Relaxed structures: In0.625Al0.375As/In0.1875Al0.1875Ga0.625As0.8125Sb0.1875 on In0.3125Al0.6875As(001)

Each layer is strained to the substrate's lattice, and an alloy is one quasirandom cell.

Bulk In0.1875Al0.1875Ga0.625As0.8125Sb0.1875, strained in its (001) plane (3 Al, 13 As, 10 Ga, 3 In and 3 Sb atoms), relaxed in r2SCAN+rVV10:
32
Lattice="8.1982 0 0 0 8.1982 0 0 0 11.6892" pbc="T T T"
Ga 4.082 0.005 0.729
Ga 4.078 4.099 0.737
Al 0.014 0.085 0.806
In 0.007 4.015 0.806
As 6.116 0.055 2.144
As 2.079 0.035 2.167
As 6.029 4.056 2.245
As 2.156 4.062 2.264
Ga 2.086 6.173 3.493
Ga 6.103 6.18 3.494
Ga 2.103 2.017 3.685
Al 6.104 2.025 3.674
As -0.001 1.957 5.028
Sb 0.008 6.229 5.002
As 4.106 2.04 5.14
Sb 4.081 6.158 5.12
Al 0.023 0.084 6.62
Ga 4.085 0.092 6.606
In 0.02 4.024 6.63
Ga 4.077 4.006 6.613
As 2.085 0.046 8.042
As 6.128 8.159 7.952
As 2.16 4.052 8.145
As 6.035 4.147 8.059
Ga 2.167 6.174 9.434
Ga 6.02 6.182 9.42
Ga 2.102 2.017 9.549
In 6.118 2.02 9.551
Sb 8.189 6.227 10.871
As 0.104 1.948 10.955
As 4.095 6.165 10.979
As 4.014 2.043 11.068

A superlattice of the two layers (12 Al, 43 As, 15 Ga, 21 In and 5 Sb atoms), relaxed in r2SCAN:
96
Lattice="8.1982 0 0 0 8.1982 0 0 0 35.7028" pbc="T T T"
In 0.009 0.099 0.734
In 0.009 4.002 0.739
Al 4.088 3.987 0.735
In 4.089 0.09 0.812
As 6.038 4.049 2.19
As 2.159 4.053 2.228
As 6.172 0.034 2.338
As 2.026 0.034 2.373
In 6.116 6.098 3.804
In 2.083 2.089 3.945
In 6.115 2.09 3.891
In 2.082 6.101 3.862
As 8.17 6.029 5.393
As 8.171 2.16 5.453
As 4.13 6.146 5.498
As 4.127 2.048 5.559
Al 4.136 4.111 6.88
Al 8.152 4.11 6.885
Al 4.139 8.183 6.887
In 8.142 8.179 6.887
As 2.046 4.107 8.146
As 6.141 4.105 8.336
As 2.152 8.19 8.268
As 6.026 8.192 8.456
In 2.086 2.092 9.784
Al 6.113 2.087 9.783
In 2.085 6.105 9.795
Al 6.114 6.111 9.788
As 8.098 2.053 11.196
As 8.097 6.145 11.195
As 4.203 2.179 11.314
As 4.204 6.015 11.311
In 4.132 8.192 12.742
Al 4.136 4.102 12.828
In 8.159 4.103 12.798
In 8.155 8.195 12.787
As 2.141 4.111 14.247
As 6.052 4.114 14.332
As 2.066 8.185 14.299
As 6.121 8.182 14.384
In 2.09 2.058 15.857
In 6.11 2.057 15.913
In 2.09 6.14 15.902
In 6.11 6.14 15.967
As 0.014 1.963 17.415
As 4.086 2.066 17.533
As 0.019 6.225 17.481
As 4.08 6.132 17.6
Al 0.002 0.025 18.884
Ga 4.096 0.031 18.905
In 0 4.064 18.929
Ga 4.094 4.066 18.959
As 6.142 0.045 20.285
As 2.056 0.052 20.279
As 2.135 4.047 20.411
As 6.059 4.058 20.418
Ga 2.089 6.183 21.602
Ga 6.108 6.186 21.645
Ga 2.076 2.01 21.819
Al 6.129 2.014 21.809
Sb 0.022 6.237 23.126
As 4.104 2.037 23.241
As 8.197 1.955 23.176
Sb 4.073 6.16 23.239
Al 0.026 0.081 24.744
Ga 4.083 0.099 24.711
In 0.023 4.035 24.748
Ga 4.075 4.001 24.719
As 2.088 0.047 26.144
As 6.126 8.161 26.05
As 6.033 4.149 26.163
As 2.163 4.051 26.253
Ga 2.172 6.179 27.526
Ga 6.02 6.19 27.511
Ga 2.104 2.012 27.645
In 6.124 2.018 27.647
As 0.109 1.94 29.048
Sb 8.192 6.243 28.953
As 4.098 6.176 29.058
As 4.015 2.035 29.153
Ga 4.084 0.005 30.51
Ga 4.078 4.106 30.473
Al 0.019 0.085 30.594
In 0.01 4.024 30.554
As 6.117 0.058 31.922
As 2.085 0.032 31.955
As 2.165 4.083 31.994
As 6.024 4.059 31.966
Ga 6.1 6.161 33.233
Ga 2.1 6.161 33.275
Ga 2.112 2.055 33.415
Al 6.092 2.054 33.414
As 0.002 2.055 34.709
Sb 8.191 6.149 34.742
As 4.103 2.111 34.877
Sb 4.108 6.092 34.884
